Relaxed structures: Fm-3m VN(100) on C2/c Y2GeO5(10-1)

10 cells of VN(100) on 1 of Y2GeO5(10-1), with [01-3] along [010]; the film is strained by +5.0% and −0.7% in the plane and −0.9% along its normal. The learned potential PET-MAD placed the film on the substrate, for up to three pairs of terminations. DFT then relaxed up to 6 Å on each side of the interface, with the rest of the substrate held and the rest of the film rigid, and the same atoms of each slab alone.

The interface (16 Ge, 60 N, 80 O, 60 V and 32 Y atoms), relaxed in r2SCAN+rVV10:
248
Lattice="6.8037 0 0 0 12.8791 0 0 0 44.8" pbc="T T F"
O 2.932 2.846 6.633
O 0.496 9.282 6.606
O 1.792 0.033 6.778
O 1.625 6.472 6.782
Y 1.597 4.401 7.374
Y 1.815 10.84 7.369
Ge 2.561 1.393 7.514
Ge 0.846 7.834 7.502
O 6.31 4.007 7.665
O 3.904 10.444 7.666
O 3.957 0.903 8.491
Y 5.953 1.99 8.473
O 6.247 7.343 8.47
Y 4.247 8.424 8.475
O 1.402 2.131 8.688
O 1.993 8.574 8.687
O 3.882 6.21 9.073
O 6.325 12.652 9.07
Y 5.905 5.278 9.436
Y 4.305 11.715 9.44
O 1.364 4.984 9.566
O 2.041 11.423 9.564
O 6.061 3.072 10.307
Ge 2.774 5.736 10.334
O 4.143 9.51 10.308
Ge 0.631 12.177 10.331
Y 1.656 2.794 10.841
Y 1.745 9.236 10.841
O 3.406 4.281 11.061
O 6.797 10.722 11.055
O 1.04 0.608 11.373
O 2.367 7.05 11.373
O 5.775 5.589 11.731
O 4.434 12.028 11.732
O 3.413 1.901 12.077
O 6.792 8.34 12.077
Y 5.154 3.386 12.286
Y 5.051 9.826 12.286
Ge 4.049 0.446 12.819
O 0.671 3.065 12.771
Ge 6.157 6.886 12.819
O 2.731 9.505 12.771
Y 0.891 0.911 13.59
Y 2.511 7.351 13.59
O 5.436 1.171 13.651
O 4.769 7.611 13.651
O 0.49 6.391 14.052
O 2.912 12.831 14.052
O 2.912 5.19 14.16
O 0.49 11.629 14.16
O 5.436 3.97 14.561
Y 0.891 4.23 14.622
O 4.769 10.41 14.561
Y 2.511 10.67 14.622
O 0.671 2.077 15.441
Ge 4.049 4.696 15.393
O 2.731 8.516 15.441
Ge 6.157 11.135 15.393
Y 5.154 1.756 15.926
Y 5.051 8.195 15.926
O 3.413 3.241 16.135
O 6.792 9.681 16.135
O 4.457 6.013 16.444
O 5.749 12.452 16.444
O 1.055 4.54 16.87
O 2.347 10.98 16.87
O 3.39 0.872 17.179
O 0.011 7.312 17.179
Y 1.649 2.358 17.388
Y 1.752 8.797 17.388
O 6.133 2.037 17.873
Ge 0.647 5.857 17.921
O 4.072 8.476 17.873
Ge 2.755 12.297 17.921
Y 4.293 6.323 18.692
Y 5.913 12.762 18.692
O 1.368 0.143 18.753
O 2.034 6.583 18.753
O 6.314 5.363 19.154
O 3.892 11.803 19.154
O 3.892 4.162 19.262
O 6.314 10.601 19.262
O 1.368 2.942 19.663
Y 5.913 3.202 19.724
O 2.034 9.382 19.663
Y 4.293 9.641 19.724
O 6.133 1.048 20.543
Ge 2.755 3.667 20.495
O 4.072 7.488 20.543
Ge 0.647 10.107 20.495
Y 1.649 0.727 21.028
Y 1.752 7.167 21.028
O 3.381 2.214 21.225
O 6.777 8.657 21.226
O 2.314 4.99 21.518
O 1.017 11.381 21.625
O 5.803 3.454 21.901
O 4.288 9.87 21.987
O 3.407 12.663 22.078
O 0.033 6.292 22.313
Y 5.114 1.236 22.362
Y 4.987 7.772 22.518
Ge 6.101 4.814 22.896
Ge 3.954 11.255 22.949
O 0.8 0.993 23.093
O 2.615 7.511 23.108
O 4.619 5.564 23.507
O 5.449 12.014 23.552
Y 2.302 5.349 23.792
Y 0.832 11.718 23.965
O 2.756 3.247 24.324
O 0.302 4.364 24.261
O 5.333 1.891 24.437
O 2.963 11.06 24.381
O 0.615 9.656 24.846
Y 0.757 2.166 24.894
O 4.772 8.284 24.861
Y 2.419 8.344 25.149
Ge 4.111 2.809 25.3
Y 5.168 6.099 25.678
O 2.92 6.199 25.733
Y 4.859 12.645 25.688
O 0.224 0.211 25.84
Ge 6.114 9.012 25.902
O 0.204 7.322 25.961
O 5.082 3.983 26.104
O 3.456 1.484 26.215
O 5.301 10.608 26.177
N 2.046 7.735 27.896
N 6.022 8.849 27.872
N 6.046 2.355 28.047
N 0.756 4.987 27.966
V 2.717 5.842 28.045
N 4.824 6.23 27.96
N 3.301 10.107 28.03
N 0.67 11.367 28.021
N 4.64 12.651 28.013
V 0.175 0.298 28.084
N 3.241 3.694 28.071
V 5.077 4.101 28.13
V 0.275 6.852 28.069
V 5.076 10.669 28.143
N 1.886 1.133 28.164
V 3.995 1.737 28.206
V 1.459 3.126 28.313
V 3.995 8.06 28.265
V 1.462 9.673 28.283
V 2.578 12.049 28.296
V 5.78 2.405 30.001
V 0.747 5.15 30.018
V 4.628 6.107 29.951
N 6.666 6.955 30.023
V 1.847 7.425 29.956
V 5.88 8.835 29.982
V 4.674 12.496 29.982
N 6.591 0.502 30.055
N 3.917 1.626 30.12
N 1.31 3.053 30.134
N 5.463 4.327 30.102
N 2.703 5.562 30.078
N 3.973 8.118 30.128
N 1.329 9.493 30.114
N 5.479 10.731 30.125
V 0.69 11.575 30.082
V 1.748 0.956 30.173
V 3.461 3.634 30.152
V 3.453 10.12 30.164
N 2.702 12.035 30.185
V 6.749 0.57 32.132
V 4.014 1.662 32.114
N 6.029 2.398 32.083
V 1.279 3.059 32.136
N 3.313 3.673 32.146
N 0.709 5.029 32.088
N 4.84 6.187 32.078
N 1.976 7.535 32.058
N 6.022 8.805 32.073
N 0.668 11.447 32.117
N 4.822 12.635 32.111
N 1.973 1.089 32.151
V 5.667 4.3 32.205
V 2.873 5.743 32.194
V 0.025 7.027 32.153
V 3.96 7.977 32.167
V 1.251 9.462 32.157
N 3.313 10.09 32.162
V 5.647 10.691 32.213
V 2.892 12.155 32.197
N 6.632 0.425 34.127
V 1.87 1.069 34.127
N 3.911 1.713 34.127
V 5.952 2.357 34.127
N 1.189 3.001 34.127
V 3.231 3.644 34.127
N 5.272 4.288 34.127
V 0.509 4.932 34.127
N 2.55 5.576 34.127
V 4.591 6.22 34.127
N 6.632 6.864 34.127
V 1.87 7.508 34.127
N 3.911 8.152 34.127
V 5.952 8.796 34.127
N 1.189 9.44 34.127
V 3.231 10.084 34.127
N 5.272 10.728 34.127
V 0.509 11.372 34.127
N 2.55 12.016 34.127
V 4.591 12.66 34.127
N 2.002 1.093 36.14
N 6.084 2.381 36.14
N 3.362 3.669 36.14
N 0.641 4.957 36.14
N 4.723 6.245 36.14
N 2.002 7.533 36.14
N 6.084 8.821 36.14
N 3.362 10.109 36.14
N 0.641 11.397 36.14
N 4.723 12.685 36.14
V 0.007 0.463 36.216
V 4.089 1.751 36.216
V 1.368 3.039 36.216
V 5.45 4.327 36.216
V 2.729 5.615 36.216
V 0.007 6.903 36.216
V 4.089 8.19 36.216
V 1.368 9.478 36.216
V 5.45 10.766 36.216
V 2.729 12.054 36.216
V 1.775 1.058 38.018
V 5.857 2.346 38.018
V 3.136 3.634 38.018
V 0.414 4.922 38.018
V 4.497 6.21 38.018
V 1.775 7.498 38.018
V 5.857 8.786 38.018
V 3.136 10.074 38.018
V 0.414 11.362 38.018
V 4.497 12.65 38.018
N 6.607 0.425 38.243
N 3.885 1.713 38.243
N 1.164 3.001 38.243
N 5.246 4.289 38.243
N 2.525 5.577 38.243
N 6.607 6.865 38.243
N 3.885 8.153 38.243
N 1.164 9.441 38.243
N 5.246 10.729 38.243
N 2.525 12.017 38.243

The slab of C2/c Y2GeO5(10-1) alone (16 Ge, 80 O and 32 Y atoms), relaxed in r2SCAN+rVV10:
128
Lattice="6.8037 0 0 0 12.8791 0 0 0 33.6" pbc="T T F"
O 0.496 9.282 6.746
O 2.932 2.846 6.774
O 1.792 0.033 6.918
O 1.625 6.472 6.922
Y 1.597 4.401 7.514
Y 1.815 10.84 7.51
Ge 0.846 7.834 7.642
Ge 2.561 1.393 7.655
O 6.31 4.007 7.805
O 3.904 10.444 7.806
O 3.957 0.903 8.632
Y 5.953 1.99 8.613
O 6.247 7.343 8.61
Y 4.247 8.424 8.616
O 1.402 2.131 8.828
O 1.993 8.574 8.828
O 3.882 6.21 9.213
O 6.325 12.652 9.211
Y 5.905 5.278 9.577
Y 4.305 11.715 9.581
O 1.364 4.984 9.706
O 2.041 11.423 9.704
O 6.061 3.072 10.447
O 4.143 9.51 10.448
Ge 2.774 5.736 10.475
Ge 0.631 12.177 10.471
Y 1.656 2.794 10.982
Y 1.745 9.236 10.981
O 3.406 4.281 11.201
O 6.797 10.722 11.195
O 1.04 0.608 11.514
O 2.367 7.05 11.514
O 5.775 5.589 11.871
O 4.434 12.028 11.873
O 3.413 1.901 12.218
O 6.792 8.34 12.218
Y 5.154 3.386 12.427
Y 5.051 9.826 12.427
O 0.671 3.065 12.911
O 2.731 9.505 12.911
Ge 4.049 0.446 12.96
Ge 6.157 6.886 12.96
Y 0.891 0.911 13.73
Y 2.511 7.351 13.73
O 5.436 1.171 13.791
O 4.769 7.611 13.791
O 0.49 6.391 14.193
O 2.912 12.831 14.193
O 2.912 5.19 14.3
O 0.49 11.629 14.3
O 5.436 3.97 14.702
O 4.769 10.41 14.702
Y 0.891 4.23 14.762
Y 2.511 10.67 14.762
Ge 4.049 4.696 15.533
Ge 6.157 11.135 15.533
O 0.671 2.077 15.582
O 2.731 8.516 15.582
Y 5.154 1.756 16.066
Y 5.051 8.195 16.066
O 3.413 3.241 16.275
O 6.792 9.681 16.275
O 4.457 6.013 16.584
O 5.749 12.452 16.584
O 1.055 4.54 17.011
O 2.347 10.98 17.011
O 3.39 0.872 17.32
O 0.011 7.312 17.32
Y 1.649 2.358 17.529
Y 1.752 8.797 17.529
O 6.133 2.037 18.013
O 4.072 8.476 18.013
Ge 0.647 5.857 18.062
Ge 2.755 12.297 18.062
Y 4.293 6.323 18.832
Y 5.913 12.762 18.832
O 1.368 0.143 18.893
O 2.034 6.583 18.893
O 6.314 5.363 19.294
O 3.892 11.803 19.294
O 3.892 4.162 19.402
O 6.314 10.601 19.402
O 1.368 2.942 19.804
O 2.034 9.382 19.804
Y 5.913 3.202 19.864
Y 4.293 9.641 19.864
Ge 2.755 3.667 20.635
Ge 0.647 10.107 20.635
O 6.133 1.048 20.684
O 4.072 7.488 20.684
Y 1.649 0.727 21.168
Y 1.752 7.167 21.168
O 3.381 2.223 21.398
O 0.021 8.661 21.396
O 2.374 4.973 21.714
O 1.026 11.412 21.716
O 5.765 3.509 22.084
O 4.443 9.947 22.084
O 0.004 6.275 22.404
O 3.403 12.714 22.389
Y 5.15 1.321 22.615
Y 5.055 7.759 22.615
O 0.738 1.04 23.141
Ge 6.172 4.817 23.132
O 2.664 7.484 23.139
Ge 4.028 11.257 23.126
O 4.766 5.576 23.905
O 5.431 12.016 23.906
Y 2.499 5.284 24.005
Y 0.89 11.72 24.008
O 0.487 4.333 24.379
O 2.906 10.775 24.37
O 5.42 1.991 24.764
O 4.784 8.43 24.763
O 2.857 3.212 24.929
O 0.541 9.649 24.944
Y 0.868 2.121 24.976
Y 2.534 8.565 24.973
O 0.506 0.109 25.778
O 2.886 6.551 25.776
Ge 4.243 2.72 25.919
Ge 5.953 9.158 25.927
Y 4.966 6.156 26.113
Y 5.227 12.597 26.112
O 4.981 4.085 26.672
O 5.208 10.526 26.669
O 3.855 1.269 26.795
O 6.325 7.71 26.813

The strained slab of Fm-3m VN(100) alone (60 N and 60 V atoms), relaxed in r2SCAN+rVV10:
120
Lattice="6.8037 0 0 0 12.8791 0 0 0 24" pbc="T T F"
N 1.911 1.201 6.836
N 1.915 7.64 6.833
N 5.944 2.418 6.909
N 3.252 3.714 6.914
N 0.596 5.013 6.896
N 4.613 6.26 6.868
N 5.941 8.856 6.912
N 3.251 10.155 6.915
N 0.594 11.454 6.897
N 4.611 12.701 6.867
V 0.064 0.488 7.113
V 4.062 1.668 7.124
V 1.412 3.201 7.137
V 5.069 4.337 7.114
V 2.57 5.724 7.134
V 0.069 6.927 7.113
V 4.056 8.104 7.123
V 1.411 9.639 7.137
V 5.066 10.776 7.114
V 2.567 12.166 7.133
V 1.705 1.009 8.886
V 5.716 2.42 8.897
V 1.706 7.45 8.884
V 5.718 8.861 8.9
N 6.516 0.53 9.012
N 3.816 1.68 9.014
N 1.232 3.075 8.982
V 3.362 3.663 9.049
N 5.35 4.358 9.031
V 0.609 5.155 8.965
V 4.532 6.173 8.963
N 6.517 6.971 9.012
N 3.817 8.122 9.012
N 1.233 9.514 8.982
V 3.364 10.105 9.047
N 5.35 10.799 9.032
V 0.611 11.597 8.967
V 4.53 12.611 8.961
N 2.585 5.583 9.051
N 2.584 12.022 9.051
N 1.876 1.112 10.978
N 5.928 2.43 10.992
V 1.177 3.067 11.045
N 3.21 3.677 11.046
N 0.586 5.045 11.013
N 4.736 6.234 11.013
N 1.878 7.551 10.977
N 5.928 8.87 10.994
V 1.177 9.505 11.044
N 3.21 10.118 11.045
N 0.586 11.483 11.012
N 4.735 12.675 11.012
V 6.735 0.661 11.084
V 3.855 1.618 11.058
V 5.556 4.322 11.125
V 2.776 5.763 11.103
V 6.737 7.102 11.087
V 3.858 8.058 11.058
V 5.554 10.763 11.126
V 2.775 12.203 11.105
N 6.54 0.457 13.034
V 1.778 1.1 13.034
N 3.819 1.744 13.034
V 5.86 2.388 13.034
N 1.097 3.032 13.034
V 3.138 3.676 13.034
N 5.179 4.32 13.034
V 0.417 4.964 13.034
N 2.458 5.608 13.034
V 4.499 6.252 13.034
N 6.54 6.896 13.034
V 1.778 7.54 13.034
N 3.819 8.184 13.034
V 5.86 8.828 13.034
N 1.097 9.472 13.034
V 3.138 10.116 13.034
N 5.179 10.76 13.034
V 0.417 11.404 13.034
N 2.458 12.048 13.034
V 4.499 12.692 13.034
N 1.909 1.125 15.047
N 5.992 2.413 15.047
N 3.27 3.701 15.047
N 0.549 4.989 15.047
N 4.631 6.277 15.047
N 1.909 7.565 15.047
N 5.992 8.853 15.047
N 3.27 10.141 15.047
N 0.549 11.429 15.047
N 4.631 12.717 15.047
V 6.719 0.495 15.123
V 3.997 1.783 15.123
V 1.276 3.071 15.123
V 5.358 4.358 15.123
V 2.636 5.646 15.123
V 6.719 6.934 15.123
V 3.997 8.222 15.123
V 1.276 9.51 15.123
V 5.358 10.798 15.123
V 2.636 12.086 15.123
V 1.683 1.09 16.926
V 5.765 2.378 16.926
V 3.044 3.666 16.926
V 0.322 4.954 16.926
V 4.404 6.242 16.926
V 1.683 7.53 16.926
V 5.765 8.818 16.926
V 3.044 10.105 16.926
V 0.322 11.393 16.926
V 4.404 12.681 16.926
N 6.515 0.457 17.151
N 3.793 1.745 17.151
N 1.072 3.033 17.151
N 5.154 4.321 17.151
N 2.432 5.609 17.151
N 6.515 6.897 17.151
N 3.793 8.185 17.151
N 1.072 9.473 17.151
N 5.154 10.761 17.151
N 2.432 12.049 17.151
